Relaxed point defects in In2O3 (R-3c)

Each is one defect in a periodic cell, named by the atoms that it adds and removes. Nearby atoms may have rearranged, and its site needn't be the most stable one. Unless it was free, the lattice is the bulk crystal's, which may come from another functional.

In in place of one O atom (In25O35, charge -1), loosely relaxed in r2SCAN:
60
Lattice="-2.7537 7.9493 -4.854 -5.5075 6.3595 4.854 5.5075 6.3595 4.854" pbc="T T T"
O -1.608 9.455 -3.702
In -2.822 7.955 -2.809
O -0.955 11.561 -1.385
O -0.95 4.275 -1.205
O -3.533 9.291 -1.187
O -3.879 12.735 -1.194
In -0.036 6.006 -0.634
In -2.77 11.117 -0.397
In -0.439 8.529 -0.329
In -0.041 12.725 0.253
In 0.004 3.066 0.377
In -5.475 12.736 0.372
In -2.96 7.812 0.457
O 0.736 4.956 1.107
O -4.628 14.542 1.125
O -4.823 7.714 1.242
O -1.863 9.599 1.199
O -4.396 11.084 1.22
O 1.095 11.155 1.2
O -1.936 12.462 1.183
O 0.784 14.449 1.18
O -1.606 15.879 1.211
O -1.909 2.945 1.282
O -1.737 6.333 1.338
O 0.873 7.957 1.32
O -7.419 12.562 1.261
In 2.665 4.932 1.988
In -2.719 14.256 2.036
In -2.77 4.702 2.12
In -5.568 9.479 2.065
In 0.056 9.654 2.308
In -5.369 16.224 2.518
In -0.044 6.368 2.711
In -2.753 11.082 2.749
In 2.725 11.139 2.75
In -0.008 15.876 2.804
O -3.381 15.772 3.518
O 1.901 6.287 3.577
O -3.903 9.491 3.584
O -3.464 12.847 3.628
O 1.923 12.888 3.63
O -1.087 14.266 3.611
O -3.919 19.002 3.584
O -3.615 6.129 3.659
O 4.69 8.023 3.676
O -0.779 8.128 3.675
O -0.863 10.93 3.701
O -0.781 17.658 3.687
O 1.646 9.623 3.767
In -2.752 7.903 4.369
In 2.754 7.971 4.511
In -0.043 12.674 4.494
In -2.726 17.503 4.514
In -2.739 14.327 5.125
In 0.011 9.513 5.301
O -2.023 9.535 5.868
O 0.798 11.298 6.095
O -1.647 12.772 6.055
O -1.981 16.08 6.056
In -0.04 12.653 7.656

In in place of one O atom (In25O35, charge -3), loosely relaxed in r2SCAN:
60
Lattice="-2.7537 7.9493 -4.854 -5.5075 6.3595 4.854 5.5075 6.3595 4.854" pbc="T T T"
In -2.801 7.979 -2.913
In -0.016 9.764 -1.964
O -3.497 9.298 -1.279
O -3.92 12.469 -1.308
O -0.903 4.412 -1.21
O -0.857 11.487 -1.207
In -2.727 11.048 -0.35
In -0.035 3.161 0.275
In -0.136 6.32 0.275
In -2.762 7.895 0.342
In -5.474 12.659 0.312
In 0.01 12.739 0.368
O -4.044 14.481 0.45
O 1.063 1.616 1.072
O -1.889 9.667 1.139
O -4.316 10.955 1.14
O 1.059 11.075 1.143
O 3.3 12.5 1.065
O -1.956 3 1.184
O -4.691 7.747 1.207
O -1.92 12.512 1.196
O 0.772 14.527 1.175
O 0.731 4.822 1.372
O 0.981 7.741 1.471
O -1.753 6.461 1.653
In -2.66 14.349 2.032
In -2.81 4.714 2.082
In 2.687 4.896 2.072
In -5.533 9.506 2.07
In 0.022 9.525 2.058
In -2.757 11.128 2.747
In 2.749 11.133 2.711
In -5.67 13.528 2.758
In 0.04 15.929 2.77
In -0.188 6.376 3.365
O 4.647 8.054 3.593
O -0.889 8.359 3.579
O -3.867 9.531 3.601
O -0.823 11.003 3.617
O -3.456 12.947 3.574
O 1.966 12.89 3.641
O -1.049 14.344 3.608
O -3.415 15.755 3.561
O -0.824 17.664 3.624
O -3.635 6.149 3.698
O 1.871 6.226 3.72
O 1.609 9.621 3.659
In -2.779 17.498 4.441
In -2.785 7.948 4.522
In 2.72 8.021 4.457
In 0 12.736 4.469
In -2.765 14.33 5.146
In -0.064 9.584 5.194
O 1.15 8.049 6.045
O -1.639 12.746 6.036
O -1.938 16.07 6.032
O -1.998 9.425 6.083
O 0.792 11.315 6.063
In -0.007 12.698 7.615
O -1.188 11.139 8.431

In in place of one O atom (In25O35, charge +4, atomic moments summing to 0.7 μB), relaxed in r2SCAN:
60
Lattice="-2.7537 7.9493 -4.854 -5.5075 6.3595 4.854 5.5075 6.3595 4.854" pbc="T T T"
O -1.624 9.574 -3.521
In -2.879 7.934 -3.259
In 0.027 9.531 -1.853
O -3.499 9.434 -1.492
O -0.755 4.622 -1.269
O -0.835 11.303 -1.216
In -2.786 11.148 -0.424
In 0.113 6.299 -0.339
In -2.633 7.947 -0.33
In 0.008 3.167 0.294
In -5.447 12.672 0.297
In -0.036 12.693 0.302
O -1.937 2.989 1.1
O -1.716 6.455 1.088
O -4.47 7.855 1.082
O -1.884 9.52 1.08
O 1.161 11.142 1.122
O -7.372 12.561 1.131
O 0.688 14.513 1.083
O 0.832 4.907 1.181
O 0.804 7.749 1.171
O -4.318 11.08 1.167
O -1.968 12.517 1.164
O -4.77 14.366 1.436
In -2.719 4.71 1.989
In -5.513 9.546 1.996
In 0.094 9.579 2.008
In -2.717 14.316 2.072
In -2.731 7.958 2.33
In 2.805 11.116 2.684
In -2.723 11.19 2.741
In -0.027 15.908 2.682
In 0.08 6.332 2.76
O 1.911 12.919 3.333
O -1.144 4.811 3.569
O 1.983 6.172 3.559
O -3.514 6.359 3.58
O -0.951 8.053 3.583
O -3.7 9.442 3.595
O 1.632 9.549 3.571
O -0.789 10.911 3.568
O -1.072 14.319 3.608
O -0.785 17.702 3.57
O -3.509 12.895 3.653
O -3.528 15.684 3.668
In 2.757 7.963 4.394
In 0.032 12.713 4.411
In -2.727 17.491 4.427
In -2.672 7.924 4.97
In 0.049 9.592 5.167
In -2.704 14.303 5.194
O 1.083 7.952 5.983
O 0.876 11.38 5.989
O -1.559 12.717 6.008
O -1.912 16.089 6.019
O -1.803 9.353 6.225
In -2.713 11.135 6.904
In -0.012 12.686 7.558
O -0.736 14.494 8.432
O -1.094 11.158 8.497
